Relaxed surfaces of AlCr2O5 (Cmcm)

Miller indices refer to the conventional cell with roughly a = 3.7 Å, b = 9.5 Å, c = 9.4 Å. A slab's termination, or an adsorbate's site, needn't be the most stable one. Unless it was free, the lattice is the bulk crystal's, which may come from another functional.

A (110) slab (8 Al, 16 Cr and 40 O atoms, net moment 40 μB), relaxed in r2SCAN with the first 28 atoms held:
64
Lattice="5.0865 0 0 0 9.4839 0 0 0 26.6199" pbc="T T F"
O 0.271 2.371 10.762
Al 0.766 7.113 10.952
Cr 1.247 0.58 11.138
Cr 1.247 4.162 11.138
O 2.017 5.853 11.434
O 2.017 8.373 11.434
O 2.902 1.111 11.775
O 2.902 3.631 11.775
Cr 3.671 5.322 12.071
Cr 3.671 8.904 12.071
Al 4.153 2.371 12.256
O 4.648 7.113 12.447
O 0.107 0.71 12.657
O 0.107 4.032 12.657
O 3.498 5.452 13.963
O 3.498 8.774 13.963
O 4.044 2.371 14.173
Al 4.539 7.113 14.364
Cr 5.02 0.58 14.549
Cr 5.02 4.162 14.549
O 0.703 5.853 14.845
O 0.703 8.373 14.845
O 1.588 1.111 15.186
O 1.588 3.631 15.186
Cr 2.358 5.322 15.482
Cr 2.358 8.904 15.482
Al 2.839 2.371 15.668
O 3.334 7.113 15.858
O 1.182 5.516 7.206
O 1.182 8.71 7.206
O 1.803 2.371 7.46
Cr 2.549 0.6 7.737
Cr 2.549 4.142 7.737
Al 2.122 7.113 7.817
O 3.425 5.863 7.995
O 3.425 8.363 7.995
O 4.317 1.105 8.242
O 4.317 3.637 8.242
Cr 5.067 5.305 8.584
Cr 5.067 8.921 8.584
Al 0.439 2.371 8.828
O 0.892 7.113 9.116
O 1.461 0.689 9.252
O 1.461 4.053 9.252
O 4.822 5.422 10.508
O 4.822 8.803 10.508
O 3.87 0.681 16.112
O 3.87 4.061 16.112
O 2.145 5.43 17.368
O 2.145 8.795 17.368
O 2.713 2.371 17.504
Al 3.166 7.113 17.791
Cr 3.624 0.563 18.036
Cr 3.624 4.179 18.036
O 4.374 5.847 18.378
O 4.374 8.379 18.378
O 0.18 1.121 18.625
O 0.18 3.621 18.625
Al 1.483 2.371 18.803
Cr 1.056 5.342 18.883
Cr 1.056 8.884 18.883
O 1.802 7.113 19.16
O 2.423 0.774 19.414
O 2.423 3.968 19.414

A (100) slab (12 Al, 24 Cr and 60 O atoms, net moment 60 μB), relaxed in r2SCAN with the first 32 atoms held:
96
Lattice="9.4935 0 0 0 9.4839 0 0 0 23.4189" pbc="T T F"
Cr 8.195 0.58 10.796
O 2.93 0.71 10.796
O 0.474 1.111 10.796
Al 1.815 2.371 10.796
O 7.149 2.371 10.796
O 0.474 3.631 10.796
O 2.93 4.032 10.796
Cr 8.195 4.162 10.796
Cr 1.299 5.322 10.796
O 6.564 5.452 10.796
O 9.02 5.853 10.796
O 2.345 7.113 10.796
Al 7.679 7.113 10.796
O 9.02 8.373 10.796
O 6.564 8.774 10.796
Cr 1.299 8.904 10.796
Cr 3.448 0.58 12.623
O 7.677 0.71 12.623
O 5.221 1.111 12.623
O 2.402 2.371 12.623
Al 6.562 2.371 12.623
O 5.221 3.631 12.623
O 7.677 4.032 12.623
Cr 3.448 4.162 12.623
Cr 6.045 5.322 12.623
O 1.817 5.452 12.623
O 4.273 5.853 12.623
Al 2.932 7.113 12.623
O 7.092 7.113 12.623
O 4.273 8.373 12.623
O 1.817 8.774 12.623
Cr 6.045 8.904 12.623
O 0.448 1.11 7.003
O 0.448 3.632 7.003
O 9.045 5.852 7.003
O 9.045 8.374 7.003
Cr 8.128 0.588 7.164
O 2.832 0.766 7.164
O 7.342 2.371 7.208
O 2.832 3.976 7.164
Cr 8.128 4.154 7.164
Cr 1.366 5.329 7.164
O 6.662 5.508 7.164
O 2.151 7.113 7.208
O 6.662 8.718 7.164
Cr 1.366 8.896 7.164
Al 1.698 2.371 7.354
Al 7.795 7.113 7.354
Cr 3.44 0.595 8.89
O 5.221 1.108 8.909
O 5.221 3.634 8.909
Cr 3.44 4.147 8.89
Cr 6.054 5.337 8.89
O 4.272 5.85 8.909
O 4.272 8.376 8.909
Cr 6.054 8.889 8.89
O 7.664 0.661 8.976
O 2.379 2.371 9.029
Al 6.575 2.371 8.966
O 7.664 4.08 8.976
O 1.829 5.403 8.976
Al 2.919 7.113 8.966
O 7.115 7.113 9.029
O 1.829 8.822 8.976
O 2.917 0.661 14.443
O 7.125 2.371 14.39
O 2.917 4.08 14.443
O 6.576 5.403 14.443
O 2.368 7.113 14.39
O 6.576 8.822 14.443
Cr 8.187 0.595 14.528
O 0.475 1.108 14.509
Al 1.828 2.371 14.452
O 0.475 3.634 14.509
Cr 8.187 4.147 14.528
Cr 1.307 5.337 14.528
O 9.019 5.85 14.509
Al 7.666 7.113 14.452
O 9.019 8.376 14.509
Cr 1.307 8.889 14.528
Al 6.445 2.371 16.065
Al 3.048 7.113 16.065
O 2.595 2.371 16.211
O 6.898 7.113 16.211
Cr 3.381 0.588 16.254
O 7.579 0.766 16.255
O 7.579 3.976 16.255
Cr 3.381 4.154 16.254
Cr 6.113 5.329 16.254
O 1.915 5.508 16.255
O 1.915 8.718 16.255
Cr 6.113 8.896 16.254
O 5.195 1.11 16.416
O 5.195 3.632 16.416
O 4.298 5.852 16.416
O 4.298 8.374 16.416

A (023) slab (8 Al, 16 Cr and 40 O atoms, net moment 40 μB), relaxed in r2SCAN:
64
Lattice="3.6556 0 0 1.8278 17.1094 0 0 0 24.5485" pbc="T T F"
O 3.656 2.847 7.169
O 1.828 8.218 7.595
O 3.656 5.918 7.718
O 1.828 0.598 7.905
O 1.828 11.912 7.963
Cr 3.656 1.232 8.141
Al 1.828 6.439 8.068
Cr 1.828 9.8 8.29
Cr 3.656 4.056 8.397
Cr 3.656 12.334 8.442
O 3.656 10.269 8.584
O 1.828 4.524 8.728
O 3.656 14.248 8.802
Al 3.656 16.08 8.859
O 1.828 16.471 9.021
O 3.656 2.444 9.495
O 1.828 6.802 9.816
O 1.828 9.859 10.249
O 3.656 12.158 10.242
O 3.656 4.682 10.611
Al 3.656 10.341 10.603
Cr 1.828 5.148 10.745
O 3.656 16.013 10.722
Cr 3.656 13.96 10.792
Cr 1.828 16.334 11.115
Cr 1.828 7.973 11.235
O 1.828 14.299 11.194
Al 3.656 2.85 11.306
O 3.656 8.504 11.367
O 3.656 1.036 11.591
O 1.828 3.311 11.679
O 1.828 6.353 12.188
O 3.656 10.789 12.36
O 3.656 13.831 12.869
O 1.828 16.105 12.957
O 1.828 8.638 13.181
Al 1.828 14.291 13.243
Cr 3.656 9.168 13.313
Cr 3.656 0.807 13.433
O 3.656 2.842 13.354
O 1.828 1.128 13.827
Cr 1.828 3.181 13.757
Cr 3.656 11.993 13.803
Al 1.828 6.801 13.946
O 1.828 12.46 13.938
O 1.828 4.983 14.307
O 3.656 7.282 14.3
O 3.656 10.34 14.732
O 1.828 14.697 15.053
O 3.656 0.67 15.528
Al 1.828 1.061 15.689
O 1.828 2.893 15.747
O 3.656 12.618 15.821
O 1.828 6.872 15.965
Cr 1.828 4.807 16.106
Cr 1.828 13.086 16.151
Cr 3.656 7.342 16.259
Cr 1.828 15.909 16.407
Al 3.656 10.702 16.48
O 3.656 5.23 16.585
O 3.656 16.543 16.644
O 1.828 11.223 16.831
O 3.656 8.924 16.954
O 1.828 14.295 17.379
